Relaxed structures: amorphous SiO2/HfO2 with an oxide layer of 50% Be and 50% Sr

Each slab has the added oxide between SiO2 below and HfO2 above. Learned potentials melted, quenched and relaxed it. DFT then relaxed only its middle, for up to 12 steps.

A slab (Be4Hf24O104Si24Sr4), relaxed in r2SCAN:
160
Lattice="10.5 0 0 0 10.5 0 0 0 29" pbc="T T F"
O 5.676 0.878 5.497
O 5.989 3.707 5.629
O 4.788 8.552 5.713
O 7.83 5.786 5.905
O 5.156 6.067 6.26
Si 5.198 10.013 6.316
Si 5.959 2.256 6.38
Si 6.423 5.077 6.405
O -0.001 6.681 6.352
O 2.629 6.923 6.392
Si 4.192 7.309 6.619
O 2.158 2.069 6.774
O 1.403 4.589 6.769
Si 8.938 6.659 6.76
O 8.448 8.192 6.753
O 8.978 0.225 6.988
O 7.445 2.252 7.003
O 3.774 10.405 6.986
Si 1.363 6.176 7.092
O 10.113 2.678 7.295
O 6.44 9.789 7.338
O 4.737 2.256 7.479
Si 1.163 3.161 7.455
Si 8.029 9.513 7.545
Si 3.377 1.341 7.569
Si 8.837 1.728 7.6
O 6.666 4.734 7.999
O 4.245 7.67 8.217
O 8.926 6.031 8.27
O 1.363 6.406 8.72
O 6.693 7.176 8.841
O 1.645 3.34 9.011
Si 7.486 5.762 8.954
O 2.813 1.052 9.067
O 8.643 1.626 9.207
O 8.263 9.516 9.156
Si 5.213 7.354 9.457
Si 2.382 2.347 10.043
O 4.765 5.848 10.01
Si 8.521 0.271 10.139
Si 1.146 6.592 10.29
O 7.769 5.086 10.374
O 5.017 8.401 10.644
O 3.616 3.338 10.702
O 10.31 5.829 10.682
O 0.987 8.146 10.73
O 7.203 0.525 11.012
Si 3.782 5.069 11.026
O 9.844 10.289 10.96
O 2.374 5.835 11.067
O 1.406 1.957 11.254
O 9.613 3.397 11.32
Si 9.123 4.944 11.271
Si 10.496 9.005 11.725
Be 4.685 3.243 12.119
Si 0.211 2.561 12.229
Si 4.834 8.751 12.233
Si 6.364 0.808 12.363
O 5.837 2.357 12.403
O 4.505 4.749 12.437
O 9.433 8.058 12.425
O 5.009 10.381 12.372
O 8.759 5.446 12.739
O 3.265 8.463 12.681
O 0.922 9.604 12.973
O 9.874 1.568 13.112
Be 9.424 6.761 13.198
O 5.816 8.01 13.214
O 0.861 3.647 13.263
O 7.264 0.543 13.644
Sr 7.991 3.138 13.824
Si 2.226 9.065 13.757
O 2.893 2.547 14.43
Si 1.501 3.294 14.732
Sr 5.487 6.179 14.67
O 9.93 6.677 14.692
O 2.93 10.193 14.739
Sr 9.464 0.105 14.881
O 1.83 8.039 15.017
Be 3.364 1.241 15.072
Sr 5.902 9.816 15.181
O 7.702 5.13 15.281
O 1.444 4.766 15.475
Si 8.58 6.418 15.59
O 7.651 7.773 15.654
O 0.666 2.308 15.756
O 4.366 8.042 15.758
O 8.097 1.903 15.852
Be 3.041 8.858 15.869
O 4.442 1.321 16.145
Hf 1.077 6.46 16.308
O 2.961 6.207 17.147
O 9.349 6.515 17.075
O 9.284 9.344 17.334
O 6.013 3.884 17.418
O 2.749 9.027 17.39
Hf 7.852 2.78 17.51
O 9.577 3.981 17.47
O 6.117 6.589 17.533
O 6.065 9.155 17.572
O 2.632 3.354 17.696
Hf 4.541 2.461 17.764
Hf 0.624 2.638 17.765
Hf 4.38 7.639 17.765
Hf 7.78 7.969 17.788
O 6.453 1.512 18.308
O 1.136 0.803 18.384
O 9.315 1.633 18.45
O 0.884 6.091 18.415
Hf 2.656 5.029 18.933
O 4.076 0.924 19.004
Hf 6.104 5.189 19.046
Hf 9.565 5.273 19.019
Hf 9.758 10.272 18.987
Hf 2.531 10.064 19.052
Hf 5.898 10.354 19.141
O 4.284 6.245 19.299
O 7.95 6.521 19.254
O 0.796 3.821 19.525
O 4.438 3.767 19.519
O 7.825 3.941 19.479
O 4.33 8.936 19.53
O 7.831 9.344 19.493
O 0.815 9.059 19.595
O 2.588 5.003 21.182
O 6.085 5.006 21.182
O 9.579 5.007 21.183
O 2.587 10.253 21.183
O 6.086 10.257 21.184
O 9.579 10.258 21.184
O 2.591 2.477 21.374
O 6.091 2.48 21.38
O 9.591 2.482 21.38
O 2.592 7.728 21.375
O 6.092 7.731 21.38
O 9.59 7.732 21.38
Hf 0.841 3.594 21.666
Hf 4.341 3.595 21.667
Hf 7.84 3.597 21.669
Hf 0.842 8.844 21.667
Hf 4.342 8.844 21.668
Hf 7.84 8.847 21.671
Hf 2.591 1.008 22.767
Hf 6.091 1.009 22.77
Hf 9.59 1.011 22.769
Hf 2.592 6.257 22.765
Hf 6.091 6.257 22.768
Hf 9.59 6.26 22.768
O 0.838 4.965 23.135
O 4.341 4.964 23.138
O 7.836 4.967 23.141
O 0.838 10.215 23.137
O 4.342 10.215 23.139
O 7.836 10.218 23.144
O 0.844 2.156 23.193
O 4.339 2.156 23.194
O 7.842 2.159 23.195
O 0.843 7.405 23.192
O 4.34 7.406 23.194
O 7.842 7.409 23.196

A slab (Be4Hf24O104Si24Sr4), relaxed in r2SCAN:
160
Lattice="10.5 0 0 0 10.5 0 0 0 28" pbc="T T F"
O 8.543 4.627 5.14
O 1.223 1.496 5.171
O 0.797 4.043 5.164
O 10.306 6.548 5.162
O 5.775 4.204 5.401
O 3.434 2.932 5.456
O 0.224 9.252 5.5
Si 10.056 5 5.645
Si 1.808 2.898 5.78
Si 1.114 0.074 5.953
Si 7.151 4.893 5.964
O 6.842 6.506 5.996
O 2.092 7.518 5.992
Si 0.482 7.724 6.044
O 2.669 10.062 6.006
O 4.549 8.046 6.302
Si 4.738 3.371 6.358
Si 3.081 8.616 6.64
Si 5.918 7.465 6.933
O 5.706 2.26 7.129
O 0.391 0.531 7.321
O 10.038 4.964 7.276
O 1.788 3.089 7.418
O 7.397 4.171 7.411
O 6.677 8.809 7.415
O 8.363 1.619 7.506
O 4.088 4.281 7.555
O 0.072 7.45 7.62
Si 7.131 2.637 7.896
Si 9.507 0.617 8.128
O 5.611 6.534 8.226
O 2.691 8.867 8.205
O 8.942 9.605 8.233
Si 2.647 4.184 8.29
O 1.87 5.605 8.28
Si 0.286 5.98 8.3
Si 7.537 9.067 8.761
O 6.879 2.444 9.534
O 6.727 10.325 9.453
O 9.826 1.16 9.607
O 10.211 5.937 9.743
Si 5.78 7.002 9.764
O 7.26 7.828 9.77
Si 3.1 8.737 9.754
O 2.92 3.828 9.863
O 4.49 7.95 10.078
Si 6.721 1.069 10.449
Sr 8.322 4.984 10.444
O 1.797 8.105 10.442
O 3.37 10.202 10.426
O 5.981 5.814 10.758
Si 9.462 1.625 11.114
O 9.257 3.13 11.394
Si 2.713 4.284 11.427
O 7.989 0.861 11.482
O 5.419 1.017 11.456
O 2.071 5.762 11.555
Si 4.007 0.231 11.797
Si 1.512 7.244 11.769
O 1.547 3.277 12.003
O 0.153 0.956 12.059
O 10.444 7.355 12.204
O 3.957 4.166 12.435
O 2.907 1.165 12.538
Si 1.405 1.817 12.623
O 8.422 5.707 12.85
O 2.359 7.974 12.95
O 4.402 9.614 12.935
Sr 5.926 5.539 13.045
Si 9.645 6.55 13.358
Sr 7.09 0.102 13.855
Si 3.494 8.583 13.914
O 1.151 1.975 14.23
O 0.448 6.034 14.372
O 4.492 7.377 14.358
Sr 3.41 3.325 14.641
O 8.217 2.262 14.659
O 9.107 7.469 14.686
O 5.521 2.079 15.107
O 2.707 9.314 15.134
Hf 9.972 1.601 15.247
O 9.162 10.288 15.243
O 5.174 4.955 15.293
Be 6.947 2.542 15.476
Be 4.573 6.373 15.488
Si 10.372 6.969 15.597
O 5.454 10.046 15.553
Be 4.764 0.885 15.687
O 0.396 8.231 16.518
O 3.543 1.035 16.713
O 10.242 2.946 16.757
O 10.273 5.886 16.846
O 7.218 3.248 16.884
O 0.402 0.478 16.958
O 4.236 6.424 16.973
O 7.459 8.455 17.02
Hf 2.183 9.738 17.024
O 7.46 0.548 17.176
O 7.345 5.702 17.158
Hf 9.082 9.701 17.199
O 3.533 3.807 17.339
Hf 5.477 4.614 17.319
Hf 5.869 9.643 17.433
Hf 8.908 4.372 17.454
O 3.948 9.061 17.587
Be 2.407 4.323 18.258
Hf 3.655 1.966 18.533
Hf 0.249 1.785 18.581
Hf 7.2 1.884 18.628
Hf 0.376 7.001 18.578
Hf 7.433 7.082 18.599
O 1.93 8.239 18.559
O 5.487 2.974 18.669
Hf 3.891 7.346 18.664
O 9.267 8.177 18.685
O 1.844 3.023 18.842
O 2.091 0.489 18.937
O 8.955 2.975 18.915
O 2.099 5.669 18.939
O 5.769 8.189 18.941
O 9.197 0.375 18.993
O 5.545 0.493 18.989
O 9.122 5.627 19.081
O 5.54 5.69 19.068
O 0.319 1.568 20.693
O 3.825 1.564 20.688
O 7.33 1.565 20.688
O 0.329 6.82 20.702
O 3.835 6.819 20.693
O 7.329 6.817 20.697
O 0.326 4.294 20.891
O 3.829 4.291 20.879
O 7.329 4.29 20.888
O 0.324 9.539 20.894
O 3.825 9.539 20.887
O 7.329 9.537 20.889
Hf 2.075 0.156 21.176
Hf 5.577 0.153 21.17
Hf 9.075 0.157 21.177
Hf 2.08 5.41 21.177
Hf 5.579 5.408 21.176
Hf 9.076 5.409 21.183
Hf 0.325 2.821 22.277
Hf 3.827 2.821 22.27
Hf 7.326 2.817 22.274
Hf 0.326 8.072 22.287
Hf 3.828 8.07 22.28
Hf 7.327 8.069 22.284
O 2.075 1.529 22.644
O 5.578 1.525 22.639
O 9.073 1.526 22.65
O 2.08 3.969 22.699
O 5.574 3.967 22.7
O 9.075 3.968 22.707
O 2.085 6.778 22.652
O 5.578 6.775 22.653
O 9.076 6.777 22.659
O 2.076 9.221 22.707
O 5.576 9.219 22.703
O 9.075 9.22 22.712

A slab (Be4Hf24O104Si24Sr4), relaxed in r2SCAN:
160
Lattice="10.5 0 0 0 10.5 0 0 0 28" pbc="T T F"
O 5.078 5.465 5.13
O 4.267 8.167 5.077
O 4.216 2.88 5.205
O 3.462 0.288 5.319
O 9.48 2.924 5.517
O 1.594 2.156 5.599
O 6.843 3.628 5.569
O 1.657 8.867 5.715
Si 5.261 3.991 5.83
Si 5.203 6.975 5.756
Si 3.259 9.254 5.827
Si 3.172 1.799 5.876
O 6.788 7.422 5.858
O 10.28 0.239 5.952
O 8.656 5.58 6.039
Si 0.085 1.847 6.148
Si 8.335 3.964 6.144
O 9.494 8.159 6.088
Si 0.212 9.227 6.439
Si 8.275 7.118 6.52
O 4.516 6.729 7.195
O 4.916 3.97 7.442
O 3.715 9.208 7.397
O 3.427 1.845 7.487
O 0.013 2.103 7.749
O 8.313 3.641 7.724
O 8.092 7.309 8.14
O 0.502 9.185 8.057
Si 3.869 7.798 8.195
Si 4.4 2.756 8.415
Si 9.313 2.744 8.618
O 2.362 7.375 8.623
O 8.532 1.297 8.781
O 5.733 1.923 8.81
Si 1.202 8.341 9.256
Si 8.699 7.707 9.552
O 4.724 8.038 9.564
O 3.614 3.387 9.693
O 8.146 9.243 9.693
O 10.31 7.528 9.776
Si 8.535 0.277 10.016
O 9.67 3.42 10.047
Si 5.929 1.501 10.425
O 1.777 9.053 10.519
O 8.101 6.665 10.646
O 5.06 0.215 10.929
O 9.861 0.235 10.887
O 7.41 1.103 10.924
O 3.26 6.519 11.038
Si 4.445 7.612 11.096
Si 3.807 3.15 11.289
O 1.11 4.635 11.275
O 5.388 2.725 11.4
Si 10.289 3.7 11.533
O 2.839 1.93 11.713
O 5.826 7.062 11.724
Si 2.312 5.558 11.915
Si 7.407 7.1 12.044
Be 9.741 1.011 12.158
Sr 0.192 8.67 12.157
O 3.413 4.366 12.303
O 4.13 8.752 12.271
O 0.004 2.326 12.369
O 9.306 4.523 12.545
O 8.239 8.408 12.463
Si 5.037 10.12 12.451
Si 2.674 1.16 13.114
O 1.667 6.415 13.106
O 6.429 10.033 13.218
O 1.6 10.457 13.165
O 9.181 0.271 13.427
O 7.532 6.163 13.359
O 4.148 0.551 13.483
Be 7.923 9.445 13.555
Si 8.496 4.974 13.878
O 2.118 2.092 14.334
Sr 7.258 1.433 14.525
O 7.384 3.918 14.47
Sr 2.628 8.172 14.546
Hf 0.341 0.929 14.62
Sr 1.589 4.471 14.771
O 9.491 5.491 15.06
O 7.949 9.014 15.149
O 9.534 2.325 15.229
O 0.302 9.478 15.219
O 3.357 6.039 15.338
Be 7.252 7.81 15.786
Be 7.03 4.116 15.907
O 5.997 7.163 16.482
O 0.805 1.14 16.668
O 6.067 1.217 16.7
O 5.671 4.091 16.685
Hf 9.592 9.117 16.681
O 0.434 7.316 16.766
Hf 4.323 5.856 16.943
O 3.161 3.931 17.025
O 0.374 4.095 16.951
O 8.166 4.091 16.997
O 8.353 7.433 16.955
O 3.374 8.073 17.049
O 8.697 0.483 17.107
O 3.495 0.346 17.178
Hf 9.649 2.371 17.228
Hf 9.631 5.754 17.174
Hf 4.444 2.307 17.353
Si 4.002 9.398 17.775
O 5.551 9.334 18.235
O 0.513 9.389 18.296
Hf 7.079 0.597 18.374
Hf 1.618 0.655 18.442
Hf 1.596 7.54 18.425
Hf 1.711 4.075 18.49
Hf 6.896 7.503 18.454
Hf 6.823 4.146 18.585
O 5.701 5.84 18.727
O 2.998 5.928 18.704
O 0.486 2.339 18.837
O 0.485 5.824 18.778
O 3.012 2.263 18.92
O 8.217 2.331 18.887
O 5.655 2.449 18.874
O 8.258 5.825 18.912
O 8.036 9.257 18.912
O 2.966 9.355 19.049
O 1.817 0.584 20.603
O 7.067 0.581 20.604
O 1.817 4.082 20.605
O 7.065 4.083 20.605
O 1.817 7.583 20.603
O 7.067 7.579 20.603
O 4.345 0.584 20.804
O 9.597 0.58 20.803
O 4.345 4.086 20.804
O 9.595 4.078 20.804
O 4.346 7.584 20.802
O 9.596 7.581 20.801
Hf 3.235 2.334 21.088
Hf 8.484 2.329 21.089
Hf 3.234 5.835 21.089
Hf 8.485 5.83 21.088
Hf 3.234 9.333 21.088
Hf 8.485 9.332 21.088
Hf 0.573 0.579 22.191
Hf 5.82 0.582 22.191
Hf 0.571 4.078 22.191
Hf 5.819 4.083 22.192
Hf 0.57 7.579 22.19
Hf 5.822 7.582 22.19
O 1.868 2.331 22.561
O 4.674 2.335 22.616
O 7.115 2.331 22.56
O 9.927 2.329 22.616
O 1.868 5.833 22.562
O 4.677 5.836 22.615
O 7.119 5.834 22.563
O 9.928 5.83 22.613
O 1.868 9.331 22.561
O 4.676 9.332 22.615
O 7.117 9.334 22.56
O 9.927 9.329 22.615

A slab (Be4Hf24O104Si24Sr4), relaxed in r2SCAN:
160
Lattice="10.5 0 0 0 10.5 0 0 0 28" pbc="T T F"
O 6.141 0.869 5.025
O 4.824 8.987 5.146
O 5.346 5.989 5.203
O 8.602 1.873 5.312
O 6.362 3.542 5.252
O 3.577 0.885 5.645
Si 7.016 2.098 5.652
Si 4.957 0.007 5.753
O 0.947 1.643 5.786
O 10.083 3.88 5.775
O 9.335 6.486 5.836
Si 5.143 7.518 5.813
O 1.465 5.712 5.879
Si 9.977 2.309 6.121
Si 5.979 4.816 6.181
Si 10.425 5.354 6.331
O 6.708 7.78 6.293
O 1.809 9.721 6.438
Si 2.174 0.802 6.466
Si 7.979 6.825 6.711
O 3.753 7.246 6.676
O 7.331 5.355 6.9
Si 2.366 6.455 7.03
O 6.782 2.084 7.264
O 5.356 10.391 7.351
O 5.014 4.557 7.462
O 1.222 7.476 7.575
O 9.706 1.882 7.667
Si 1.21 9.049 7.785
O 10.347 5.186 7.947
O 8.545 7.534 8.031
Si 6.513 0.741 8.121
O 2.41 1.189 8.062
O 10.334 9.829 8.06
O 7.905 10.429 8.14
O 2.702 5.34 8.157
Si 9.359 0.531 8.501
Si 4.13 4.897 8.778
O 1.968 9.43 9.213
Si 2.11 0.573 9.511
Si 10.002 4.804 9.5
O 5.978 1.111 9.591
O 4.952 6.023 9.627
Si 8.469 7.445 9.61
O 3.972 3.59 9.729
O 9.499 3.334 9.759
O 8.906 5.951 10.04
O 7.006 8.084 9.952
O 0.878 1.326 10.111
O 9.095 0.499 10.215
O 3.403 0.699 10.445
O 0.867 5.047 10.442
O 9.525 8.425 10.418
Be 10.351 2.374 10.643
Si 4.945 0.824 10.787
Si 4.658 6.353 11.235
O 3.267 7.053 11.24
Si 4.179 3.526 11.336
Si 6.436 8.696 11.338
Si 9.16 9.783 11.325
O 5.33 9.873 11.405
Sr 1.179 7.736 11.575
O 4.993 2.153 11.777
Si 1.209 4.191 11.838
O 4.961 4.84 11.866
O 0.149 3.041 12.01
O 2.718 3.503 12.029
O 5.809 7.343 12.016
O 7.715 9.413 12.041
O 10.176 9.824 12.558
O 1.305 5.454 12.867
O 3.758 6.351 13.828
Si 2.262 6.039 14.081
Be 9.814 9.789 14.152
O 1.349 7.366 14.42
Sr 5.794 6.983 14.624
O 9.536 8.389 14.814
Sr 3.65 2.94 14.895
Sr 8.244 2.932 14.871
O 0.079 3.078 14.855
O 9.659 0.518 15.065
O 9.83 5.662 15.246
O 5.952 4.72 15.257
O 2.042 4.958 15.29
Si 10.46 7.195 15.301
O 2.043 1.143 15.428
Be 0.476 1.663 15.4
Be 0.468 4.382 15.454
O 7.499 1.437 16.917
O 4.341 1.467 16.92
O 0.438 7.051 16.895
O 4.205 9.416 16.859
O 7.475 9.398 16.912
O 0.15 1.721 17.027
O 4.002 4.068 17.026
O 7.797 4.071 17.008
O 4.167 6.592 16.971
O 7.522 6.614 16.986
Hf 2.501 0.15 17.101
O 0.681 9.677 17.069
Hf 9.3 0.109 17.159
O 0.573 4.401 17.151
Hf 5.888 5.154 17.193
Hf 5.874 0.068 17.428
Hf 2.461 5.314 17.414
Hf 9.255 5.396 17.444
Hf 4.138 7.971 18.498
Hf 7.553 7.984 18.508
Hf 4.103 2.693 18.559
Hf 7.657 2.685 18.564
Hf 0.546 2.824 18.596
Hf 0.648 8.233 18.575
O 9.303 9.123 18.65
O 5.88 3.775 18.691
O 2.464 9.135 18.726
O 2.353 1.35 18.805
O 2.359 3.878 18.85
O 5.827 9.121 18.845
O 9.336 3.905 18.917
O 2.287 6.63 18.933
O 5.854 1.294 19.035
O 9.24 1.289 19
O 5.839 6.571 18.976
O 9.315 6.631 19.002
O 0.578 2.468 20.664
O 4.072 2.47 20.662
O 7.58 2.467 20.661
O 0.577 7.717 20.659
O 4.072 7.72 20.659
O 7.58 7.718 20.656
O 7.582 5.191 20.848
O 0.583 5.19 20.855
O 4.08 5.194 20.854
O 0.581 10.441 20.853
O 4.08 10.445 20.853
O 7.581 10.443 20.855
Hf 2.33 1.062 21.146
Hf 5.831 1.06 21.145
Hf 9.332 1.059 21.146
Hf 2.33 6.311 21.145
Hf 5.832 6.309 21.14
Hf 9.332 6.308 21.142
Hf 0.581 3.724 22.248
Hf 4.08 3.727 22.245
Hf 7.582 3.726 22.241
Hf 0.58 8.973 22.244
Hf 4.079 8.976 22.243
Hf 7.581 8.972 22.242
O 2.329 2.434 22.618
O 5.829 2.435 22.613
O 9.331 2.432 22.616
O 2.328 7.684 22.614
O 5.83 7.683 22.608
O 9.33 7.681 22.611
O 2.333 4.877 22.675
O 5.833 4.875 22.668
O 9.329 4.875 22.671
O 2.331 10.126 22.672
O 5.83 10.124 22.671
O 9.331 10.122 22.673

A slab (Be4Hf24O104Si24Sr4), relaxed in r2SCAN:
160
Lattice="10.5 0 0 0 10.5 0 0 0 28" pbc="T T F"
O 1.266 4.502 5.077
O 0.423 7.21 5.185
O 9.204 5.132 5.253
O 2.024 1.841 5.402
O 6.231 4.824 5.441
O 7.524 7.031 5.51
O 1.295 9.807 5.47
Si 0.225 5.643 5.641
O 9.134 9.117 5.625
O 6.347 9.361 5.591
O 3.734 3.728 5.785
Si 7.704 5.474 5.848
Si 2.143 3.384 5.906
Si 0.193 8.676 5.91
O 3.873 10.435 5.994
Si 2.305 0.413 6.136
Si 7.675 8.526 6.072
Si 4.957 4.532 6.47
Si 5.14 9.681 6.667
O 4.251 5.845 7.108
O 0.579 5.734 7.235
O 1.551 3.405 7.447
O 7.866 5.01 7.397
O 4.654 8.32 7.406
O 0.396 8.59 7.502
O 2.048 0.667 7.719
O 5.615 3.677 7.687
O 7.579 8.41 7.697
O 5.914 10.472 7.868
O 7.849 2.363 8.136
Si 7.139 3.821 8.216
Si 4.088 7.032 8.196
Si 1.022 4.642 8.359
O 10.222 1.234 8.519
O 2.556 7.418 8.546
Si 7.001 9.549 8.692
Si 1.189 8.236 8.85
Si 1.127 0.632 9.03
Si 8.764 1.467 9.174
O 2.468 4.766 9.222
O 8.165 10.492 9.194
O 5.119 6.663 9.329
O 10.436 4.664 9.555
O 1.312 9.635 9.621
O 6.785 4.501 9.754
O 0.343 7.251 9.81
O 6.456 8.867 10.028
O 1.435 1.511 10.351
Si 5.735 5.619 10.38
O 8.82 2.021 10.678
Si 0.208 5.885 10.676
Si 2.836 4.646 10.816
O 4.406 5.004 11.072
O 1.64 5.564 11.445
O 3.647 0.576 11.506
O 2.854 3.188 11.515
O 6.404 6.638 11.462
Si 6.477 8.262 11.501
Si 2.437 1.65 11.608
O 9.507 5.984 11.688
Be 9.663 1.296 11.768
O 9.706 10.308 11.958
O 5.249 9.022 12.266
O 7.776 8.518 12.441
Si 4.563 10.476 12.723
Sr 7.435 2.652 12.768
O 1.778 1.378 13.065
O 9.823 2.147 13.072
Si 9.052 9.397 13.085
O 5.672 1.055 13.174
O 7.632 4.884 13.517
Hf 9.094 6.352 13.598
O 10.034 8.23 13.65
Si 0.507 1.682 14.055
O 3.802 10.103 14.095
O 2.477 4.82 14.181
O 8.371 10.199 14.339
O 10.417 5.344 14.464
Be 1.075 4.402 14.59
Sr 6.163 9.077 14.752
O 4.939 4.385 14.918
Sr 1.848 8.845 14.866
O 0.279 0.401 15.045
O 0.942 2.847 15.131
Si 3.626 5.355 15.12
O 7.537 6.989 15.062
O 4.102 6.918 15.157
Sr 4.445 1.86 15.279
Hf 6.893 4.901 15.317
O 7.197 2.921 15.552
Be 9.298 10.272 15.632
O 9.054 8.925 16.601
O 3.019 5.28 16.703
O 2.3 0.306 16.849
O 6.028 0.414 16.756
O 8.677 5.495 16.751
O 9.238 0.954 16.925
O 5.981 5.76 17.027
O 2.49 8.098 17.041
O 5.896 8.27 16.992
Hf 0.887 1.704 17.106
Hf 7.763 7.341 17.145
Hf 7.365 1.843 17.253
Hf 4.177 7.127 17.321
O 5.326 2.85 17.841
O 0.372 3.579 17.815
O 2.7 2.711 17.926
Be 4.056 2.048 18.285
O 7.795 3.446 18.45
Hf 2.184 4.614 18.434
Hf 9.385 4.779 18.458
Hf 2.32 9.567 18.465
Hf 5.875 9.758 18.514
Hf 9.378 9.85 18.492
Hf 6.041 4.569 18.616
O 0.498 8.793 18.688
O 4.182 8.588 18.82
O 7.679 8.673 18.751
O 0.56 0.834 18.907
O 4.1 5.668 18.946
O 4.177 0.696 18.983
O 7.507 0.703 18.996
O 0.621 5.816 18.969
O 7.639 5.995 19.009
O 2.359 4.74 20.635
O 5.862 4.731 20.638
O 9.358 4.735 20.635
O 2.354 9.986 20.635
O 5.86 9.982 20.64
O 9.35 9.985 20.638
O 2.359 2.01 20.837
O 5.859 2.007 20.843
O 9.357 2.01 20.839
O 2.357 7.262 20.821
O 5.856 7.256 20.828
O 9.354 7.26 20.825
Hf 0.606 0.896 21.124
Hf 4.107 0.896 21.131
Hf 7.608 0.893 21.132
Hf 0.605 6.145 21.113
Hf 4.104 6.143 21.119
Hf 7.606 6.141 21.119
Hf 2.359 3.482 22.221
Hf 5.861 3.478 22.225
Hf 9.361 3.481 22.223
Hf 2.355 8.726 22.214
Hf 5.857 8.723 22.219
Hf 9.355 8.724 22.217
O 0.608 4.771 22.586
O 4.106 4.769 22.591
O 7.611 4.768 22.593
O 0.607 7.575 22.641
O 4.103 7.574 22.645
O 7.605 7.572 22.645
O 0.602 10.015 22.589
O 4.101 10.014 22.593
O 7.604 10.012 22.599
O 0.61 2.33 22.652
O 4.108 2.33 22.657
O 7.61 2.328 22.66

A slab (Be4Hf24O104Si24Sr4), relaxed in r2SCAN:
160
Lattice="10.5 0 0 0 10.5 0 0 0 29" pbc="T T F"
O 4.432 2.27 5.488
O 1.666 3.479 5.605
O 6.175 0.134 5.774
O 9.395 3.806 5.832
O 7.003 2.709 5.906
Si 5.783 1.675 6.215
Si 3.135 2.977 6.221
O 8.606 9.774 6.157
O 7.207 5.324 6.448
O 6.801 7.912 6.43
O 0.163 8.031 6.48
Si 0.353 3.848 6.556
Si 7.929 3.869 6.559
Si 7.053 9.508 6.6
O 0.58 0.2 6.714
O 3.737 4.37 6.786
O 2.503 6.864 6.933
Si 10.016 9.482 6.897
O 2.725 1.775 7.227
O 0.433 5.36 7.173
Si 6.63 6.561 7.335
Si 0.928 6.899 7.386
Si 3.577 5.791 7.532
O 5.041 6.431 7.624
Si 1.262 1.297 7.716
O 0.365 2.667 7.703
O 5.627 1.62 7.85
O 8.175 3.65 8.145
O 6.676 9.743 8.173
O 9.646 9.429 8.465
O 7.392 6.573 8.78
Si 6.426 0.661 8.907
O 0.65 7.372 8.941
O 2.892 5.455 8.963
O 1.536 0.612 9.145
O 7.923 1.244 9.17
Si 8.109 2.808 9.606
Si 10.278 8.552 9.662
O 5.492 0.433 10.147
Si 7.449 7.329 10.22
O 9.017 7.835 10.416
O 9.507 3.011 10.454
Si 3.358 5.521 10.495
O 4.961 5.595 10.546
Si 1.635 0.195 10.685
O 6.941 3.099 10.737
O 6.393 8.375 10.713
O 0.671 9.365 10.734
O 2.82 4.176 11.246
O 2.726 6.85 11.168
O 3.137 10.472 11.194
O 7.373 6.039 11.265
Sr 9.726 5.606 11.4
Si 4.666 0.435 11.537
O 1.013 1.438 11.46
Si 10.28 2.387 11.829
Si 5.861 5.802 11.896
O 4.783 1.997 11.98
Be 5.616 8.425 12.077
Si 6.146 2.87 12.236
O 0.502 3.814 12.336
O 5.381 9.892 12.541
Si 2.094 4.099 12.698
O 5.751 4.406 12.705
O 0.593 7.123 12.656
Si 2.203 7.067 12.704
O 5.403 7.051 12.765
O 9.379 1.751 12.929
O 2.421 5.539 13.392
O 6.92 2.244 13.458
O 2.853 8.269 13.486
O 2.445 2.97 13.735
Sr 7.728 10.411 13.692
O 9.245 5.708 13.771
Be 0.003 6.533 13.953
Sr 8.741 3.514 14.7
O 7.889 8.337 14.74
O 1.776 0.903 14.988
Be 3.046 8.268 14.975
Si 1.984 2.506 15.253
Sr 4.874 5.252 15.436
O 0.288 6.733 15.432
O 7.196 5.294 15.486
Hf 8.486 6.725 15.52
O 0.557 3.079 15.843
O 3.053 6.94 15.765
O 3.297 2.994 16.076
Be 1.61 6.528 16.132
O 3.049 9.375 16.073
Si 1.766 10.374 16.241
O 0.456 9.461 16.459
O 1.919 0.958 17.499
O 8.76 4.217 17.521
O 5.373 4.111 17.644
O 5.115 6.713 17.559
O 8.973 7.048 17.567
O 8.739 1.695 17.657
O 1.602 6.555 17.699
O 5.484 1.63 17.805
Hf 3.536 7.888 17.771
Hf 10.423 3.066 17.945
Hf 0.145 8.142 18.039
Hf 3.74 2.867 18.076
Hf 7.078 3.054 18.123
O 1.839 3.686 18.14
O 4.475 9.422 18.482
O 1.975 8.916 18.722
O 7.216 9.816 18.994
Hf 5.375 5.673 19.233
Hf 8.721 5.777 19.216
O 10.247 9.73 19.195
Hf 5.514 0.273 19.273
Hf 8.712 0.47 19.29
Hf 1.671 0.247 19.36
O 10.412 4.496 19.415
Hf 1.844 5.337 19.365
O 3.708 4.357 19.521
O 7.107 4.443 19.503
O 0.129 1.734 19.628
O 3.472 1.464 19.666
O 3.515 6.879 19.668
O 7.124 1.829 19.793
O 7.048 6.892 19.786
O 10.491 6.998 19.769
O 1.798 0.542 21.4
O 5.299 0.546 21.4
O 8.806 0.542 21.401
O 1.797 5.792 21.401
O 5.296 5.794 21.399
O 8.805 5.793 21.401
O 1.797 3.07 21.596
O 5.294 3.073 21.593
O 8.795 3.07 21.598
O 1.794 8.32 21.6
O 5.294 8.322 21.597
O 8.791 8.319 21.599
Hf 0.046 1.957 21.884
Hf 3.545 1.958 21.884
Hf 7.044 1.96 21.885
Hf 0.043 7.207 21.887
Hf 3.543 7.209 21.886
Hf 7.042 7.209 21.887
Hf 1.797 4.543 22.985
Hf 5.295 4.544 22.984
Hf 8.798 4.544 22.985
Hf 1.795 9.794 22.986
Hf 5.295 9.795 22.985
Hf 8.795 9.793 22.986
O 0.047 0.587 23.358
O 3.544 0.589 23.357
O 7.046 0.589 23.355
O 0.046 3.397 23.408
O 3.547 3.398 23.41
O 7.043 3.399 23.41
O 0.047 5.838 23.36
O 3.545 5.84 23.358
O 7.046 5.838 23.356
O 0.042 8.647 23.41
O 3.545 8.649 23.411
O 7.04 8.648 23.413
